Relaxed structures from a DFT study of HfCp2Me2 adsorbed on Co(0001), with a full layer of H in fcc hollows

They can include metastable forms and reference structures, such as a clean host or a free molecule. Learned potentials proposed many of the starting structures, and made any amorphous part.

A slab (C12Co64H32Hf, net moment 115.7 μB), relaxed in r2SCAN+rVV10 with the first 32 atoms held:
109
Lattice="9.8533 0 0 -4.9267 8.5332 0 0 0 28" pbc="T T F"
Co 0 1.422 5
Co 2.463 1.422 5
Co 4.927 1.422 5
Co 7.39 1.422 5
Co -1.232 3.555 5
Co 1.232 3.555 5
Co 3.695 3.555 5
Co 6.158 3.555 5
Co -2.463 5.689 5
Co 0 5.689 5
Co 2.463 5.689 5
Co 4.927 5.689 5
Co -3.695 7.822 5
Co -1.232 7.822 5
Co 1.232 7.822 5
Co 3.695 7.822 5
Co 1.232 0.711 7.001
Co 3.695 0.711 7.001
Co 6.158 0.711 7.001
Co 8.622 0.711 7.001
Co 0 2.844 7.001
Co 2.463 2.844 7.001
Co 4.927 2.844 7.001
Co 7.39 2.844 7.001
Co -1.232 4.978 7.001
Co 1.232 4.978 7.001
Co 3.695 4.978 7.001
Co 6.158 4.978 7.001
Co -2.463 7.111 7.001
Co 0 7.111 7.001
Co 2.463 7.111 7.001
Co 4.927 7.111 7.001
Co -0.025 1.437 9.053
Co 2.439 1.436 9.054
Co 4.901 1.436 9.055
Co 7.364 1.437 9.053
Co -1.257 3.569 9.055
Co 1.207 3.57 9.054
Co 3.671 3.569 9.054
Co 6.133 3.568 9.054
Co -2.488 5.702 9.053
Co -0.025 5.703 9.055
Co 2.438 5.702 9.054
Co 4.901 5.702 9.052
Co -3.719 7.836 9.052
Co -1.255 7.836 9.053
Co 1.207 7.836 9.054
Co 3.669 7.836 9.051
Co 1.205 0.722 11.031
Co 3.673 0.725 11.04
Co 6.13 0.727 11.035
Co 8.6 0.725 11.031
Co -0.027 2.862 11.033
Co 2.444 2.861 11.036
Co 4.902 2.854 11.038
Co 7.365 2.859 11.041
Co -1.256 4.989 11.039
Co 1.208 4.99 11.042
Co 3.668 4.989 11.036
Co 6.136 4.989 11.03
Co -2.485 7.126 11.028
Co -0.024 7.127 11.038
Co 2.439 7.121 11.029
Co 4.901 7.128 11.031
H 7.369 0.011 11.944
H 1.211 2.153 11.943
H 6.134 6.415 11.941
H 2.448 0.012 11.954
H 4.906 0.011 11.97
H 9.824 0.006 11.961
H 3.672 2.141 11.968
H 6.14 2.146 11.968
H 8.602 2.143 11.959
H -0.02 4.279 11.968
H 2.444 4.281 11.971
H 4.902 4.277 11.954
H 7.369 4.279 11.968
H -1.251 6.41 11.957
H 1.208 6.413 11.962
H 3.681 6.408 11.953
H 1.032 0.896 13.961
H -2.596 7.129 14.046
H 8.211 0.987 14.102
H 5.083 5.546 14.096
H 2.879 6.864 14.143
C 5.684 5.833 14.947
C -3.016 6.65 14.917
C 8.007 0.388 14.976
C 1.115 1.031 15.046
C 2.886 7.521 15
H 2.186 1.083 15.275
H 0.667 2.004 15.278
C -2.532 6.771 16.237
Hf 5.05 7.902 16.186
C 7.931 0.862 16.303
C 5.463 5.441 16.293
C 2.679 7.133 16.349
H -1.686 7.367 16.546
H 8.076 1.885 16.617
H 4.67 4.799 16.645
H 2.482 6.131 16.697
C -3.373 6.02 17.086
C 2.747 8.295 17.151
C 0.618 0.133 18.233
H -3.273 5.928 18.156
H 2.65 8.333 18.224
H 1.703 0.215 18.357
H 0.187 1.129 18.382
H 5.179 8.039 19.054

A slab (C12Co64H32Hf, net moment 115.7 μB), relaxed in r2SCAN+rVV10 with the first 32 atoms held:
109
Lattice="9.8533 0 0 -4.9267 8.5332 0 0 0 28" pbc="T T F"
Co 0 1.422 5
Co 2.463 1.422 5
Co 4.927 1.422 5
Co 7.39 1.422 5
Co -1.232 3.555 5
Co 1.232 3.555 5
Co 3.695 3.555 5
Co 6.158 3.555 5
Co -2.463 5.689 5
Co 0 5.689 5
Co 2.463 5.689 5
Co 4.927 5.689 5
Co -3.695 7.822 5
Co -1.232 7.822 5
Co 1.232 7.822 5
Co 3.695 7.822 5
Co 1.232 0.711 7.001
Co 3.695 0.711 7.001
Co 6.158 0.711 7.001
Co 8.622 0.711 7.001
Co 0 2.844 7.001
Co 2.463 2.844 7.001
Co 4.927 2.844 7.001
Co 7.39 2.844 7.001
Co -1.232 4.978 7.001
Co 1.232 4.978 7.001
Co 3.695 4.978 7.001
Co 6.158 4.978 7.001
Co -2.463 7.111 7.001
Co 0 7.111 7.001
Co 2.463 7.111 7.001
Co 4.927 7.111 7.001
Co -0.026 1.437 9.051
Co 2.438 1.436 9.052
Co 4.901 1.437 9.055
Co 7.363 1.436 9.053
Co -1.258 3.571 9.052
Co 1.206 3.571 9.053
Co 3.67 3.57 9.053
Co 6.132 3.571 9.054
Co -2.489 5.703 9.055
Co -0.026 5.704 9.056
Co 2.438 5.703 9.056
Co 4.901 5.703 9.055
Co -3.721 7.836 9.053
Co -1.257 7.836 9.055
Co 1.206 7.836 9.056
Co 3.669 7.835 9.053
Co 1.204 0.73 11.031
Co 3.674 0.724 11.031
Co 6.129 0.727 11.039
Co 8.596 0.722 11.025
Co -0.021 2.857 11.03
Co 2.436 2.856 11.03
Co 4.905 2.86 11.039
Co 7.361 2.859 11.032
Co -1.257 4.994 11.039
Co 1.205 4.994 11.033
Co 3.673 4.993 11.038
Co 6.132 4.992 11.037
Co -2.486 7.121 11.035
Co -0.026 7.125 11.045
Co 2.44 7.122 11.039
Co 4.899 7.123 11.039
H 2.438 0.013 11.946
H 8.601 2.144 11.94
H 3.675 2.151 11.949
H 2.448 4.277 11.947
H 4.904 0.012 11.97
H 7.364 0.012 11.952
H 9.832 0.012 11.953
H 1.209 2.142 11.965
H 6.138 2.145 11.971
H -0.028 4.275 11.955
H 4.904 4.277 11.968
H 7.369 4.281 11.959
H -1.252 6.41 11.973
H 1.212 6.415 11.966
H 3.673 6.412 11.973
H 6.134 6.414 11.963
H 8.517 0.684 14.042
H 1.341 3.623 13.998
H 2.913 1.417 14.06
H -1.3 3.373 14.101
H -3.955 8.093 14.128
C 2.555 0.903 14.939
C 8.407 1.305 14.919
C -1.446 2.718 14.946
C -3.407 8.475 14.977
C 1.402 3.725 15.088
H 2.457 3.901 15.329
H 0.835 4.625 15.351
C 8.216 0.843 16.246
Hf 0.611 1.931 16.182
C 3.009 1.11 16.259
C -1.624 3.128 16.285
C -3.586 8.083 16.33
H 3.77 1.813 16.562
H -1.624 4.148 16.639
H 3.222 8.344 16.554
H 5.56 7.352 16.69
C 2.268 0.269 17.116
C 8.103 1.972 17.087
H 2.373 0.208 18.188
H 7.972 1.957 18.158
C 0.949 2.739 18.245
H 2.011 2.961 18.395
H 0.387 3.668 18.389
H 0.651 2.063 19.055

A slab (C12Co64H32Hf, net moment 115.7 μB), relaxed in r2SCAN+rVV10 with the first 32 atoms held:
109
Lattice="9.8533 0 0 -4.9267 8.5332 0 0 0 28" pbc="T T F"
Co 0 1.422 5
Co 2.463 1.422 5
Co 4.927 1.422 5
Co 7.39 1.422 5
Co -1.232 3.555 5
Co 1.232 3.555 5
Co 3.695 3.555 5
Co 6.158 3.555 5
Co -2.463 5.689 5
Co 0 5.689 5
Co 2.463 5.689 5
Co 4.927 5.689 5
Co -3.695 7.822 5
Co -1.232 7.822 5
Co 1.232 7.822 5
Co 3.695 7.822 5
Co 1.232 0.711 7.001
Co 3.695 0.711 7.001
Co 6.158 0.711 7.001
Co 8.622 0.711 7.001
Co 0 2.844 7.001
Co 2.463 2.844 7.001
Co 4.927 2.844 7.001
Co 7.39 2.844 7.001
Co -1.232 4.978 7.001
Co 1.232 4.978 7.001
Co 3.695 4.978 7.001
Co 6.158 4.978 7.001
Co -2.463 7.111 7.001
Co 0 7.111 7.001
Co 2.463 7.111 7.001
Co 4.927 7.111 7.001
Co -0.024 1.437 9.055
Co 2.438 1.436 9.054
Co 4.901 1.437 9.054
Co 7.366 1.437 9.054
Co -1.256 3.569 9.054
Co 1.207 3.569 9.054
Co 3.67 3.569 9.055
Co 6.134 3.57 9.055
Co -2.488 5.703 9.054
Co -0.025 5.703 9.052
Co 2.44 5.702 9.053
Co 4.903 5.704 9.055
Co -3.721 7.837 9.055
Co -1.257 7.837 9.052
Co 1.207 7.837 9.051
Co 3.671 7.837 9.053
Co 1.204 0.727 11.038
Co 3.67 0.729 11.037
Co 6.132 0.728 11.028
Co 8.601 0.728 11.035
Co -0.024 2.857 11.04
Co 2.441 2.853 11.035
Co 4.901 2.859 11.043
Co 7.367 2.857 11.038
Co -1.255 4.989 11.03
Co 1.206 4.996 11.032
Co 3.677 4.991 11.032
Co 6.133 4.993 11.04
Co -2.492 7.125 11.031
Co -0.02 7.124 11.031
Co 2.438 7.123 11.03
Co 4.903 7.125 11.041
H 7.368 0.015 11.942
H 2.448 4.275 11.941
H -1.25 6.413 11.941
H 2.443 0.015 11.956
H 4.901 0.009 11.951
H 9.831 0.01 11.969
H 1.208 2.149 11.966
H 3.676 2.143 11.973
H 6.139 2.146 11.962
H 8.601 2.146 11.969
H -0.022 4.275 11.957
H 4.906 4.277 11.969
H 7.369 4.279 11.959
H 1.21 6.423 11.963
H 3.671 6.411 11.958
H 6.138 6.412 11.969
H 1.564 5.096 13.958
H 5.768 0.515 14.126
H -1.075 5.1 14.063
H 2.96 7.394 14.073
H -1.385 7.77 14.099
C -1.275 5.706 14.933
C 2.546 7.87 14.948
C 6.347 0.192 14.979
C 1.656 4.969 15.043
C -1.42 7.112 14.955
H 1.183 4.011 15.288
H 2.727 4.889 15.26
Hf 0.705 6.657 16.179
C 6.124 0.569 16.329
C -1.394 5.233 16.257
C -1.64 7.505 16.301
C 3.011 7.711 16.271
H -1.29 4.206 16.572
H 3.834 7.085 16.58
H -1.809 8.513 16.647
H 5.348 1.231 16.682
C -1.628 6.341 17.101
C 2.185 8.478 17.123
H 7.203 0.016 18.195
C 1.142 5.863 18.228
H -1.747 6.306 18.173
H 0.677 4.88 18.363
H 2.222 5.745 18.366
H 0.786 6.495 19.049

A slab (C12Co64H32Hf, net moment 115.3 μB), relaxed in r2SCAN+rVV10 with the first 32 atoms held:
109
Lattice="9.8533 0 0 -4.9267 8.5332 0 0 0 28" pbc="T T F"
Co 0 1.422 5
Co 2.463 1.422 5
Co 4.927 1.422 5
Co 7.39 1.422 5
Co -1.232 3.555 5
Co 1.232 3.555 5
Co 3.695 3.555 5
Co 6.158 3.555 5
Co -2.463 5.689 5
Co 0 5.689 5
Co 2.463 5.689 5
Co 4.927 5.689 5
Co -3.695 7.822 5
Co -1.232 7.822 5
Co 1.232 7.822 5
Co 3.695 7.822 5
Co 1.232 0.711 7.001
Co 3.695 0.711 7.001
Co 6.158 0.711 7.001
Co 8.622 0.711 7.001
Co 0 2.844 7.001
Co 2.463 2.844 7.001
Co 4.927 2.844 7.001
Co 7.39 2.844 7.001
Co -1.232 4.978 7.001
Co 1.232 4.978 7.001
Co 3.695 4.978 7.001
Co 6.158 4.978 7.001
Co -2.463 7.111 7.001
Co 0 7.111 7.001
Co 2.463 7.111 7.001
Co 4.927 7.111 7.001
Co -0.032 1.434 9.038
Co 2.444 1.432 9.04
Co 1.206 3.576 9.035
Co 3.681 3.574 9.05
Co 4.9 1.437 9.065
Co 7.365 1.437 9.066
Co -1.269 3.576 9.055
Co 6.133 3.57 9.068
Co -2.489 5.704 9.067
Co -0.026 5.704 9.061
Co 2.436 5.704 9.058
Co 4.902 5.704 9.065
Co -3.719 7.825 9.052
Co -1.258 7.838 9.064
Co 1.206 7.837 9.056
Co 3.669 7.84 9.061
Co 1.207 0.737 10.969
Co 6.133 0.725 11.042
Co 2.428 2.848 10.967
Co -0.017 2.854 10.974
Co -1.253 4.994 11.05
Co 1.205 4.974 11.049
Co 3.673 4.992 11.034
Co -0.025 7.127 11.039
Co 2.439 7.129 11.033
Co 4.904 7.128 11.047
Co 3.656 0.734 11.067
Co 8.616 0.735 11.067
Co 4.9 2.857 11.058
Co 7.365 2.855 11.056
Co 6.134 4.993 11.058
Co -2.488 7.127 11.054
H 2.411 4.255 11.941
H -0.015 0.043 11.973
H 2.432 0.045 11.974
H 4.896 0.013 11.977
H 7.382 0.014 11.969
H -1.216 2.138 11.984
H 3.638 2.138 11.979
H 6.134 2.14 11.983
H 0.013 4.255 11.973
H 4.908 4.279 11.98
H 7.373 4.279 11.984
H -1.248 6.417 11.978
H 1.214 6.4 11.955
H 3.663 6.425 11.952
H 6.136 6.412 11.986
H 0.742 2.01 13.551
H 2.41 5.584 13.881
H 1.936 3.167 14.115
H -0.999 3.946 14.163
H 0.219 6.309 14.224
H 2.245 1.432 14.337
C 1.467 2.191 14.344
H 3.81 4.832 14.623
C 2.862 5.337 14.845
C -0.728 4.488 15.06
C -0.086 5.741 15.09
H 0.916 2.124 15.306
H 3.12 6.297 15.31
H 4.073 2.322 16.167
Hf 1.5 4.119 16.152
C -0.951 4.066 16.398
C 0.107 6.105 16.448
H -1.444 3.154 16.703
H 0.566 7.017 16.799
C 3.473 2.82 16.916
H 4.436 4.816 17.05
C -0.449 5.076 17.258
C 3.668 4.138 17.383
H 1.946 1.278 17.461
C 2.338 2.277 17.582
C 2.643 4.431 18.312
H -0.488 5.071 18.336
C 1.828 3.274 18.444
H 2.511 5.364 18.838
H 0.967 3.172 19.087

A slab (C12Co64H32Hf, net moment 98.7 μB), relaxed in rev-vdW-DF2 with the first 32 atoms held:
109
Lattice="9.8918 0 0 -4.9459 8.5665 0 0 0 28.1092" pbc="T T F"
Co 0 1.428 5.019
Co 2.473 1.428 5.019
Co 4.946 1.428 5.019
Co 7.419 1.428 5.019
Co -1.237 3.569 5.019
Co 1.237 3.569 5.019
Co 3.709 3.569 5.019
Co 6.182 3.569 5.019
Co -2.473 5.711 5.019
Co 0 5.711 5.019
Co 2.473 5.711 5.019
Co 4.946 5.711 5.019
Co -3.709 7.853 5.019
Co -1.237 7.853 5.019
Co 1.237 7.853 5.019
Co 3.709 7.853 5.019
Co 1.237 0.714 7.028
Co 3.709 0.714 7.028
Co 6.182 0.714 7.028
Co 8.656 0.714 7.028
Co 0 2.855 7.028
Co 2.473 2.855 7.028
Co 4.946 2.855 7.028
Co 7.419 2.855 7.028
Co -1.237 4.997 7.028
Co 1.237 4.997 7.028
Co 3.709 4.997 7.028
Co 6.182 4.997 7.028
Co -2.473 7.139 7.028
Co 0 7.139 7.028
Co 2.473 7.139 7.028
Co 4.946 7.139 7.028
Co -0.001 1.429 9.047
Co 2.472 1.429 9.049
Co 4.944 1.429 9.048
Co 7.417 1.429 9.047
Co -1.238 3.57 9.048
Co 1.235 3.57 9.049
Co 3.709 3.57 9.048
Co 6.181 3.569 9.048
Co -2.474 5.711 9.047
Co -0.001 5.712 9.05
Co 2.471 5.711 9.047
Co 4.944 5.711 9.046
Co -3.711 7.854 9.047
Co -1.237 7.854 9.048
Co 1.234 7.853 9.048
Co 3.708 7.853 9.045
Co 1.234 0.716 11.029
Co 3.709 0.715 11.031
Co 6.178 0.716 11.029
Co 8.653 0.715 11.024
Co -0.002 2.858 11.029
Co 2.472 2.858 11.03
Co 4.943 2.854 11.032
Co 7.416 2.858 11.032
Co -1.239 4.997 11.032
Co 1.234 4.998 11.033
Co 3.707 4.997 11.029
Co 6.181 4.997 11.026
Co -2.474 7.141 11.026
Co -0.002 7.141 11.032
Co 2.47 7.139 11.025
Co 4.943 7.141 11.024
H 2.471 0.001 11.948
H 7.413 0.001 11.941
H 8.652 2.143 11.949
H 1.231 2.151 11.948
H 4.939 4.285 11.95
H 3.708 6.427 11.945
H 6.176 6.432 11.941
H 4.933 8.564 11.948
H 4.941 0.003 11.957
H 3.703 2.142 11.956
H 6.178 2.144 11.956
H -0.005 4.286 11.957
H 2.47 4.288 11.957
H 7.412 4.287 11.957
H -1.243 6.428 11.952
H 1.232 6.43 11.954
H 1.09 0.851 13.96
H 8.288 0.991 14.076
H 5.081 5.547 14.132
H -2.586 7.081 14.113
H 2.88 6.896 14.163
C 8.067 0.407 14.966
C 5.671 5.833 15
C -3.043 6.625 14.988
C 2.896 7.573 15.015
C 1.158 0.994 15.054
H 2.233 1.028 15.303
H 0.721 1.984 15.274
Hf 5.06 7.93 16.214
C 7.987 0.91 16.288
C 5.412 5.457 16.349
C -2.582 6.747 16.322
C 2.669 7.215 16.374
H 8.149 1.944 16.585
H -1.721 7.326 16.646
H 4.592 4.83 16.691
H 2.446 6.217 16.743
C -3.463 6.02 17.162
C 2.754 8.395 17.157
H -3.386 5.932 18.242
H 2.643 8.456 18.236
C 0.608 0.144 18.267
H 1.702 0.197 18.403
H 0.201 1.162 18.395
H 5.159 8.102 19.099

A slab (C12Co64H32Hf, net moment 100.5 μB), relaxed in vdW-DF2 with the first 32 atoms held:
109
Lattice="10.2031 0 0 -5.1016 8.8362 0 0 0 28.994" pbc="T T F"
Co 0 1.472 5.178
Co 2.55 1.472 5.178
Co 5.102 1.472 5.178
Co 7.652 1.472 5.178
Co -1.276 3.681 5.178
Co 1.276 3.681 5.178
Co 3.826 3.681 5.178
Co 6.377 3.681 5.178
Co -2.55 5.891 5.178
Co 0 5.891 5.178
Co 2.55 5.891 5.178
Co 5.102 5.891 5.178
Co -3.826 8.1 5.178
Co -1.276 8.1 5.178
Co 1.276 8.1 5.178
Co 3.826 8.1 5.178
Co 1.276 0.736 7.25
Co 3.826 0.736 7.25
Co 6.377 0.736 7.25
Co 8.928 0.736 7.25
Co 0 2.945 7.25
Co 2.55 2.945 7.25
Co 5.102 2.945 7.25
Co 7.652 2.945 7.25
Co -1.276 5.155 7.25
Co 1.276 5.155 7.25
Co 3.826 5.155 7.25
Co 6.377 5.155 7.25
Co -2.55 7.363 7.25
Co 0 7.363 7.25
Co 2.55 7.363 7.25
Co 5.102 7.363 7.25
Co -0.003 1.476 9.331
Co 2.549 1.475 9.333
Co 5.098 1.475 9.334
Co 7.648 1.475 9.332
Co -1.279 3.684 9.334
Co 1.273 3.684 9.334
Co 3.824 3.683 9.333
Co 6.374 3.683 9.334
Co -2.553 5.892 9.332
Co -0.003 5.892 9.335
Co 2.547 5.891 9.332
Co 5.098 5.891 9.331
Co -3.829 8.102 9.33
Co -1.277 8.102 9.333
Co 1.272 8.102 9.333
Co 3.823 8.101 9.329
Co 1.27 0.739 11.375
Co 3.824 0.739 11.382
Co 6.37 0.74 11.379
Co 8.924 0.74 11.371
Co 2.548 2.95 11.38
Co 5.096 2.947 11.384
Co 7.648 2.949 11.383
Co -0.006 2.95 11.379
Co -1.28 5.156 11.382
Co 1.271 5.157 11.383
Co 3.821 5.156 11.38
Co 6.373 5.155 11.376
Co -2.554 7.367 11.373
Co -0.005 7.367 11.383
Co 2.545 7.364 11.373
Co 5.096 7.368 11.372
H 2.544 0.003 12.265
H 5.093 0.005 12.277
H 7.645 0.004 12.258
H 10.19 0.001 12.265
H 1.266 2.217 12.262
H 3.817 2.212 12.276
H 6.37 2.214 12.276
H 8.92 2.211 12.271
H -0.008 4.423 12.276
H 2.544 4.425 12.277
H 5.092 4.425 12.273
H 7.642 4.424 12.275
H -1.286 6.633 12.27
H 1.268 6.634 12.273
H 3.821 6.632 12.265
H 6.367 6.636 12.259
H 1.122 0.983 14.437
H 8.52 0.919 14.527
H -2.571 7.414 14.548
H 5.502 5.762 14.603
H 3.139 7.074 14.592
C 8.342 0.319 15.405
C -2.994 6.95 15.425
C 3.109 7.738 15.441
C 1.177 1.113 15.525
C 6.074 6.092 15.456
H 2.239 1.204 15.784
H 0.686 2.065 15.76
C 8.218 0.807 16.734
Hf 5.312 8.225 16.674
C 5.849 5.713 16.815
C -2.526 7.111 16.758
C 2.894 7.353 16.8
H 8.298 1.839 17.037
H -1.694 7.724 17.065
H 5.077 5.047 17.167
H 2.731 6.348 17.155
C -3.359 6.341 17.615
C 2.894 8.533 17.594
H -3.263 6.26 18.685
H 2.765 8.578 18.664
C 0.655 0.212 18.755
H 1.735 0.33 18.896
H 0.19 1.197 18.881
H -4.811 8.414 19.572
